Relaxed surfaces of Ba8B12S7 (P4/mmm)

Miller indices refer to the conventional cell with roughly a = 4.4 Å, c = 29.3 Å. A slab's termination, or an adsorbate's site, needn't be the most stable one. Unless it was free, the lattice is the bulk crystal's, which may come from another functional.

A (201) slab (60 B, 40 Ba and 35 S atoms), relaxed in r2SCAN+rVV10 with the first 56 atoms held:
135
Lattice="4.3694 0 0 0 58.5541 0 0 0 28.1344" pbc="T T F"
S 0 23.636 11.872
Ba 2.185 53.567 11.921
B 0 25.497 12.011
B 1.287 26.682 12.1
B 3.082 26.682 12.1
B 0 27.921 12.192
B 0 29.655 12.322
Ba 2.185 58.065 12.257
B 1.287 30.894 12.415
B 3.082 30.894 12.415
B 0 32.079 12.503
Ba 2.185 4.009 12.594
S 0 33.94 12.643
S 2.185 7.568 12.86
Ba 0 36.964 12.869
B 0 55.892 12.994
Ba 2.185 10.832 13.104
S 0 40.144 13.107
B 0 1.55 13.31
S 2.185 14.068 13.346
Ba 0 43.345 13.346
B 0 26.586 13.383
Ba 2.185 17.303 13.589
S 0 46.546 13.586
B 0 30.798 13.699
S 2.185 20.568 13.833
Ba 0 49.726 13.824
Ba 2.185 24.127 14.099
S 0 52.75 14.05
B 0 54.611 14.189
B 1.287 55.796 14.278
B 3.082 55.796 14.278
Ba 2.185 28.625 14.436
B 0 57.035 14.371
B 0 0.215 14.501
B 1.287 1.454 14.593
B 3.082 1.454 14.593
B 0 2.639 14.682
S 0 4.5 14.821
Ba 2.185 33.123 14.772
Ba 0 7.524 15.048
S 2.185 36.682 15.039
B 0 26.452 15.173
S 0 10.704 15.286
Ba 2.185 39.946 15.283
Ba 0 13.905 15.525
B 0 30.664 15.488
S 2.185 43.182 15.525
B 0 55.7 15.562
S 0 17.106 15.765
Ba 2.185 46.417 15.767
B 0 1.358 15.877
Ba 0 20.286 16.003
S 2.185 49.682 16.012
S 0 23.31 16.229
Ba 2.185 53.241 16.278
Ba 2.185 58.379 8.076
Ba 2.185 4.521 8.391
S 2.185 7.797 8.402
Ba 2.185 11.132 8.589
S 2.185 14.391 8.818
B 0 56.294 8.835
B 0 1.911 9.023
Ba 2.185 17.503 9.052
S 2.185 21.118 9.4
Ba 0 50.287 9.481
S 0 53.087 9.706
Ba 2.185 24.115 9.81
B 0 54.946 9.855
B 1.297 56.137 10.014
B 3.072 56.137 10.014
B 0 0.58 10.239
Ba 2.185 28.909 10.186
B 0 57.408 10.154
B 1.286 1.812 10.298
B 3.083 1.812 10.298
B 0 2.984 10.388
S 0 4.852 10.48
Ba 0 7.874 10.539
Ba 2.185 33.499 10.587
S 0 11.038 10.65
S 2.185 37.05 10.748
B 0 26.758 10.846
Ba 0 14.215 10.987
Ba 2.185 40.17 10.955
S 0 17.435 11.093
B 0 31.014 11.143
S 2.185 43.381 11.21
B 0 56.027 11.253
Ba 2.185 46.381 11.366
S 2.185 49.672 11.436
Ba 0 20.577 11.5
B 0 1.716 11.582
B 0 25.13 16.271
B 1.315 26.369 16.388
B 3.054 26.369 16.388
B 0 27.631 16.477
Ba 2.185 57.765 16.545
B 0 29.303 16.575
B 1.33 30.62 16.663
B 3.039 30.62 16.663
B 0 31.904 16.756
S 0 33.728 16.89
Ba 2.185 3.778 17.047
Ba 0 36.729 17.128
B 0 55.475 17.289
S 2.185 7.203 17.357
S 0 39.868 17.412
B 0 26.295 17.476
B 0 1.273 17.626
Ba 2.185 10.512 17.633
B 0 30.532 17.636
Ba 0 43.011 17.653
S 2.185 13.644 17.813
S 0 46.212 17.877
S 2.185 20.672 18.137
Ba 0 49.328 18.105
Ba 2.185 23.497 18.339
S 0 52.289 18.317
Ba 2.185 17.227 18.392
B 0 54.118 18.396
B 1.332 55.413 18.468
B 3.038 55.413 18.468
B 0 56.724 18.54
B 0 58.395 18.654
B 1.332 1.139 18.803
B 3.038 1.139 18.803
B 0 2.433 18.955
S 0 4.23 19.193
Ba 0 7.26 19.443
B 0 55.374 19.436
S 0 10.217 19.721
B 0 1.02 19.764
Ba 0 13.443 19.925
S 0 16.326 20.182

A (101) slab (36 B, 24 Ba and 21 S atoms), relaxed in r2SCAN+rVV10 with the first 30 atoms held:
81
Lattice="4.3694 0 0 0 29.5206 0 0 0 28.6641" pbc="T T F"
S 0 16.318 12.122
B 0 25.682 12.221
Ba 2.185 2.844 12.314
Ba 0 19.472 12.593
B 0 0.339 12.846
S 2.185 6.373 12.842
S 0 22.471 13.042
Ba 2.185 9.611 13.327
B 0 24.316 13.319
B 1.287 25.492 13.494
B 3.082 25.492 13.494
B 0 26.72 13.678
S 2.185 12.82 13.807
B 0 28.441 13.936
B 1.287 0.148 14.12
B 3.082 0.148 14.12
B 0 1.324 14.296
Ba 2.185 16.029 14.287
S 0 3.169 14.572
S 2.185 19.267 14.772
B 0 25.301 14.768
Ba 0 6.169 15.021
Ba 2.185 22.796 15.3
B 0 29.478 15.393
S 0 9.322 15.493
Ba 0 12.497 15.968
Ba 2.185 27.257 15.968
S 0 15.672 16.443
B 0 25.036 16.543
Ba 2.185 2.197 16.635
Ba 2.185 3.565 8.209
Ba 0 20.327 8.266
B 0 26.339 8.342
S 2.185 6.934 8.43
B 0 1.064 8.739
Ba 2.185 10.105 8.829
S 0 23.098 8.781
B 0 24.899 9.089
B 1.329 26.161 9.302
B 3.04 26.161 9.302
S 2.185 13.296 9.377
B 0 27.472 9.5
B 0 29.16 9.7
B 1.303 0.86 9.89
B 3.067 0.86 9.89
Ba 2.185 16.216 9.991
S 2.185 19.447 10.017
B 0 2.057 10.132
S 0 3.887 10.328
B 0 25.965 10.474
Ba 0 6.839 10.571
S 0 9.946 10.911
Ba 2.185 23.609 11.004
B 0 0.667 11.134
Ba 0 12.998 11.541
Ba 2.185 27.977 11.688
Ba 0 18.724 17.121
B 0 29.211 17.148
S 2.185 5.65 17.273
S 0 21.825 17.32
B 0 23.664 17.613
Ba 2.185 8.926 17.816
B 1.286 24.832 17.78
B 3.083 24.832 17.78
B 0 26.06 17.934
B 0 27.751 18.124
S 2.185 12.038 18.222
B 1.309 29.025 18.349
B 3.061 29.025 18.349
B 0 0.735 18.593
S 0 2.534 18.844
B 0 24.656 19.047
Ba 2.185 15.54 19.114
S 2.185 19.04 19.164
Ba 0 5.528 19.351
B 0 28.819 19.448
Ba 2.185 21.958 19.482
S 0 8.458 19.87
Ba 2.185 26.593 20.112
Ba 0 11.659 20.318
S 0 14.501 20.81
